Relaxed structures: HfZrSe10

Biaxial strain was applied to HfZrSe10 in the (001) plane. Positive strain is tensile. Indices refer to the conventional cell of the ordered crystal (Amm2). The atoms and the rest of the lattice relaxed, so that the only stress is the imposed one.

HfZrSe10 (Amm2), relaxed in optPBE-vdW (VASP):
{"group": "Amm2", "cell": {"a": 12.529, "b": 3.74, "c": 14.063}, "sites": [["Hf", "2b", 0.5, 0, 0.1782], ["Se", "2a", 0, 0, 0.1766], ["Se", "2b", 0.5, 0, 0.8221], ["Se", "4c", 0.0964, 0, 0.4377], ["Se", "4c", 0.1899, 0, 0.7165], ["Se", "4c", 0.3114, 0, 0.2824], ["Se", "4c", 0.4032, 0, 0.5641], ["Zr", "2a", 0, 0, 0.8218]]}

HfZrSe10 (Amm2), relaxed in r2SCAN+rVV10 (our DFT code):
{"group": "Amm2", "cell": {"a": 12.35, "b": 3.694, "c": 13.764}, "sites": [["Hf", "2b", 0.5, 0, 0.1775], ["Se", "2a", 0, 0, 0.1762], ["Se", "2b", 0.5, 0, 0.8224], ["Se", "4c", 0.0959, 0, 0.4403], ["Se", "4c", 0.1909, 0, 0.7167], ["Se", "4c", 0.3105, 0, 0.2821], ["Se", "4c", 0.4038, 0, 0.5616], ["Zr", "2a", 0, 0, 0.8225]]}

HfZrSe10 (Amm2), -1.2% biaxial strain in the (001) plane, relaxed in r2SCAN+D3(BJ) (our DFT code):
{"group": "Amm2", "cell": {"a": 12.188, "b": 3.648, "c": 13.811}, "sites": [["Hf", "2b", 0.5, 0, 0.177], ["Se", "2a", 0, 0, 0.176], ["Se", "2b", 0.5, 0, 0.8226], ["Se", "4c", 0.0972, 0, 0.4412], ["Se", "4c", 0.1902, 0, 0.7162], ["Se", "4c", 0.3109, 0, 0.2825], ["Se", "4c", 0.4025, 0, 0.5608], ["Zr", "2a", 0, 0, 0.8231]]}

HfZrSe10 (Amm2), -1.2% biaxial strain in the (001) plane, relaxed in rVV10 (our DFT code):
{"group": "Amm2", "cell": {"a": 12.375, "b": 3.708, "c": 13.85}, "sites": [["Hf", "2b", 0.5, 0, 0.1775], ["Se", "2a", 0, 0, 0.1729], ["Se", "2b", 0.5, 0, 0.826], ["Se", "4c", 0.0981, 0, 0.441], ["Se", "4c", 0.1899, 0, 0.7143], ["Se", "4c", 0.3111, 0, 0.2846], ["Se", "4c", 0.4015, 0, 0.5607], ["Zr", "2a", 0, 0, 0.8225]]}

HfZrSe10 (Amm2), -1.2% biaxial strain in the (001) plane, relaxed in optPBE-vdW (VASP):
{"group": "Amm2", "cell": {"a": 12.377, "b": 3.696, "c": 14.132}, "sites": [["Hf", "2b", 0.5, 0, 0.1784], ["Se", "2a", 0, 0, 0.1757], ["Se", "2b", 0.5, 0, 0.8229], ["Se", "4c", 0.0978, 0, 0.4376], ["Se", "4c", 0.1894, 0, 0.7157], ["Se", "4c", 0.3117, 0, 0.283], ["Se", "4c", 0.4019, 0, 0.5643], ["Zr", "2a", 0, 0, 0.8217]]}

HfZrSe10 (Amm2), -1.2% biaxial strain in the (001) plane, relaxed in r2SCAN+rVV10 (our DFT code):
{"group": "Amm2", "cell": {"a": 12.202, "b": 3.65, "c": 13.825}, "sites": [["Hf", "2b", 0.5, 0, 0.1775], ["Se", "2a", 0, 0, 0.1755], ["Se", "2b", 0.5, 0, 0.8232], ["Se", "4c", 0.0972, 0, 0.4405], ["Se", "4c", 0.1903, 0, 0.716], ["Se", "4c", 0.3109, 0, 0.2827], ["Se", "4c", 0.4025, 0, 0.5615], ["Zr", "2a", 0, 0, 0.8225]]}

HfZrSe10 (Amm2), -1.2% biaxial strain in the (001) plane, relaxed in HSE06+D3(BJ) (our DFT code):
{"group": "Amm2", "cell": {"a": 11.982, "b": 3.595, "c": 13.372}, "sites": [["Hf", "2b", 0.5, 0, 0.1758], ["Se", "2a", 0, 0, 0.1733], ["Se", "2b", 0.5, 0, 0.826], ["Se", "4c", 0.0986, 0, 0.4452], ["Se", "4c", 0.1904, 0, 0.7148], ["Se", "4c", 0.3102, 0, 0.2843], ["Se", "4c", 0.4011, 0, 0.5561], ["Zr", "2a", 0, 0, 0.8243]]}

HfZrSe10 (Amm2), -2.4% biaxial strain in the (001) plane, relaxed in r2SCAN+D3(BJ) (our DFT code):
{"group": "Amm2", "cell": {"a": 12.04, "b": 3.604, "c": 13.865}, "sites": [["Hf", "2b", 0.5, 0, 0.177], ["Se", "2a", 0, 0, 0.1752], ["Se", "2b", 0.5, 0, 0.8235], ["Se", "4c", 0.0985, 0, 0.4414], ["Se", "4c", 0.1896, 0, 0.7154], ["Se", "4c", 0.3113, 0, 0.2832], ["Se", "4c", 0.4012, 0, 0.5607], ["Zr", "2a", 0, 0, 0.8231]]}

HfZrSe10 (Amm2), -2.4% biaxial strain in the (001) plane, relaxed in rVV10 (our DFT code):
{"group": "Amm2", "cell": {"a": 12.225, "b": 3.663, "c": 13.922}, "sites": [["Hf", "2b", 0.5, 0, 0.1777], ["Se", "2a", 0, 0, 0.172], ["Se", "2b", 0.5, 0, 0.8269], ["Se", "4c", 0.0995, 0, 0.4409], ["Se", "4c", 0.1895, 0, 0.7135], ["Se", "4c", 0.3113, 0, 0.2853], ["Se", "4c", 0.4002, 0, 0.5608], ["Zr", "2a", 0, 0, 0.8223]]}

HfZrSe10 (Amm2), -2.4% biaxial strain in the (001) plane, relaxed in optPBE-vdW (VASP):
{"group": "Amm2", "cell": {"a": 12.226, "b": 3.651, "c": 14.198}, "sites": [["Hf", "2b", 0.5, 0, 0.1787], ["Se", "2a", 0, 0, 0.1747], ["Se", "2b", 0.5, 0, 0.8239], ["Se", "4c", 0.0991, 0, 0.4375], ["Se", "4c", 0.189, 0, 0.7149], ["Se", "4c", 0.3119, 0, 0.2838], ["Se", "4c", 0.4005, 0, 0.5645], ["Zr", "2a", 0, 0, 0.8214]]}

HfZrSe10 (Amm2), -2.4% biaxial strain in the (001) plane, relaxed in r2SCAN+rVV10 (our DFT code):
{"group": "Amm2", "cell": {"a": 12.054, "b": 3.605, "c": 13.886}, "sites": [["Hf", "2b", 0.5, 0, 0.1776], ["Se", "2a", 0, 0, 0.1746], ["Se", "2b", 0.5, 0, 0.824], ["Se", "4c", 0.0985, 0, 0.4407], ["Se", "4c", 0.1898, 0, 0.7152], ["Se", "4c", 0.3112, 0, 0.2834], ["Se", "4c", 0.4011, 0, 0.5614], ["Zr", "2a", 0, 0, 0.8225]]}

HfZrSe10 (Amm2), -2.4% biaxial strain in the (001) plane, relaxed in HSE06+D3(BJ) (our DFT code):
{"group": "Amm2", "cell": {"a": 11.837, "b": 3.551, "c": 13.423}, "sites": [["Hf", "2b", 0.5, 0, 0.1761], ["Se", "2a", 0, 0, 0.1721], ["Se", "2b", 0.5, 0, 0.8271], ["Se", "4c", 0.0999, 0, 0.4452], ["Se", "4c", 0.19, 0, 0.7139], ["Se", "4c", 0.3104, 0, 0.2851], ["Se", "4c", 0.3997, 0, 0.5561], ["Zr", "2a", 0, 0, 0.8241]]}

HfZrSe10 (Amm2), -3.6% biaxial strain in the (001) plane, relaxed in r2SCAN+D3(BJ) (our DFT code):
{"group": "Amm2", "cell": {"a": 11.892, "b": 3.56, "c": 13.924}, "sites": [["Hf", "2b", 0.5, 0, 0.1771], ["Se", "2a", 0, 0, 0.1741], ["Se", "2b", 0.5, 0, 0.8246], ["Se", "4c", 0.0999, 0, 0.4416], ["Se", "4c", 0.189, 0, 0.7145], ["Se", "4c", 0.3117, 0, 0.2839], ["Se", "4c", 0.3998, 0, 0.5606], ["Zr", "2a", 0, 0, 0.823]]}

HfZrSe10 (Amm2), -3.6% biaxial strain in the (001) plane, relaxed in rVV10 (our DFT code):
{"group": "Amm2", "cell": {"a": 12.074, "b": 3.618, "c": 13.995}, "sites": [["Hf", "2b", 0.5, 0, 0.178], ["Se", "2a", 0, 0, 0.1709], ["Se", "2b", 0.5, 0, 0.828], ["Se", "4c", 0.1009, 0, 0.4409], ["Se", "4c", 0.1891, 0, 0.7127], ["Se", "4c", 0.3116, 0, 0.286], ["Se", "4c", 0.3988, 0, 0.561], ["Zr", "2a", 0, 0, 0.8221]]}

HfZrSe10 (Amm2), -3.6% biaxial strain in the (001) plane, relaxed in optPBE-vdW (VASP):
{"group": "Amm2", "cell": {"a": 12.076, "b": 3.606, "c": 14.265}, "sites": [["Hf", "2b", 0.5, 0, 0.179], ["Se", "2a", 0, 0, 0.1736], ["Se", "2b", 0.5, 0, 0.8251], ["Se", "4c", 0.1005, 0, 0.4374], ["Se", "4c", 0.1886, 0, 0.714], ["Se", "4c", 0.3122, 0, 0.2846], ["Se", "4c", 0.3992, 0, 0.5647], ["Zr", "2a", 0, 0, 0.8211]]}

HfZrSe10 (Amm2), -3.6% biaxial strain in the (001) plane, relaxed in r2SCAN+rVV10 (our DFT code):
{"group": "Amm2", "cell": {"a": 11.906, "b": 3.561, "c": 13.949}, "sites": [["Hf", "2b", 0.5, 0, 0.1778], ["Se", "2a", 0, 0, 0.1736], ["Se", "2b", 0.5, 0, 0.825], ["Se", "4c", 0.0999, 0, 0.4408], ["Se", "4c", 0.1892, 0, 0.7144], ["Se", "4c", 0.3116, 0, 0.2841], ["Se", "4c", 0.3998, 0, 0.5614], ["Zr", "2a", 0, 0, 0.8223]]}

HfZrSe10 (Amm2), -3.6% biaxial strain in the (001) plane, relaxed in HSE06+D3(BJ) (our DFT code):
{"group": "Amm2", "cell": {"a": 11.691, "b": 3.507, "c": 13.464}, "sites": [["Hf", "2b", 0.5, 0, 0.1764], ["Se", "2a", 0, 0, 0.1705], ["Se", "2b", 0.5, 0, 0.8287], ["Se", "4c", 0.1013, 0, 0.4453], ["Se", "4c", 0.1896, 0, 0.7129], ["Se", "4c", 0.3108, 0, 0.286], ["Se", "4c", 0.3984, 0, 0.5561], ["Zr", "2a", 0, 0, 0.8237]]}

HfZrSe10 (Amm2), -3.6% biaxial strain in the (001) plane, other dimensions held, relaxed in r2SCAN+D3(BJ) (our DFT code):
{"group": "Amm2", "cell": {"a": 11.892, "b": 3.56, "c": 13.755}, "sites": [["Hf", "2b", 0.5, 0, 0.1769], ["Se", "2a", 0, 0, 0.1729], ["Se", "2b", 0.5, 0, 0.8258], ["Se", "4c", 0.0999, 0, 0.443], ["Se", "4c", 0.1893, 0, 0.714], ["Se", "4c", 0.3115, 0, 0.2845], ["Se", "4c", 0.3998, 0, 0.5592], ["Zr", "2a", 0, 0, 0.8232]]}

HfZrSe10 (Amm2), -3.6% biaxial strain in the (001) plane, other dimensions held, relaxed in rVV10 (our DFT code):
{"group": "Amm2", "cell": {"a": 12.074, "b": 3.618, "c": 13.778}, "sites": [["Hf", "2b", 0.5, 0, 0.1776], ["Se", "2a", 0, 0, 0.1695], ["Se", "2b", 0.5, 0, 0.8294], ["Se", "4c", 0.1009, 0, 0.4426], ["Se", "4c", 0.1894, 0, 0.712], ["Se", "4c", 0.3114, 0, 0.2868], ["Se", "4c", 0.3987, 0, 0.5592], ["Zr", "2a", 0, 0, 0.8224]]}

HfZrSe10 (Amm2), -3.6% biaxial strain in the (001) plane, other dimensions held, relaxed in optPBE-vdW (VASP):
{"group": "Amm2", "cell": {"a": 12.076, "b": 3.606, "c": 14.064}, "sites": [["Hf", "2b", 0.5, 0, 0.1785], ["Se", "2a", 0, 0, 0.1723], ["Se", "2b", 0.5, 0, 0.8264], ["Se", "4c", 0.1005, 0, 0.4392], ["Se", "4c", 0.1888, 0, 0.7134], ["Se", "4c", 0.312, 0, 0.2852], ["Se", "4c", 0.3991, 0, 0.5628], ["Zr", "2a", 0, 0, 0.8215]]}

HfZrSe10 (Amm2), -3.6% biaxial strain in the (001) plane, other dimensions held, relaxed in r2SCAN+rVV10 (our DFT code):
{"group": "Amm2", "cell": {"a": 11.906, "b": 3.561, "c": 13.763}, "sites": [["Hf", "2b", 0.5, 0, 0.1774], ["Se", "2a", 0, 0, 0.1723], ["Se", "2b", 0.5, 0, 0.8263], ["Se", "4c", 0.0999, 0, 0.4424], ["Se", "4c", 0.1895, 0, 0.7138], ["Se", "4c", 0.3114, 0, 0.2847], ["Se", "4c", 0.3998, 0, 0.5597], ["Zr", "2a", 0, 0, 0.8227]]}

HfZrSe10 (Amm2), -3.6% biaxial strain in the (001) plane, other dimensions held, relaxed in HSE06+D3(BJ) (our DFT code):
{"group": "Amm2", "cell": {"a": 11.691, "b": 3.507, "c": 13.327}, "sites": [["Hf", "2b", 0.5, 0, 0.1763], ["Se", "2a", 0, 0, 0.1695], ["Se", "2b", 0.5, 0, 0.8298], ["Se", "4c", 0.1013, 0, 0.4463], ["Se", "4c", 0.1898, 0, 0.7124], ["Se", "4c", 0.3106, 0, 0.2865], ["Se", "4c", 0.3983, 0, 0.5551], ["Zr", "2a", 0, 0, 0.8239]]}
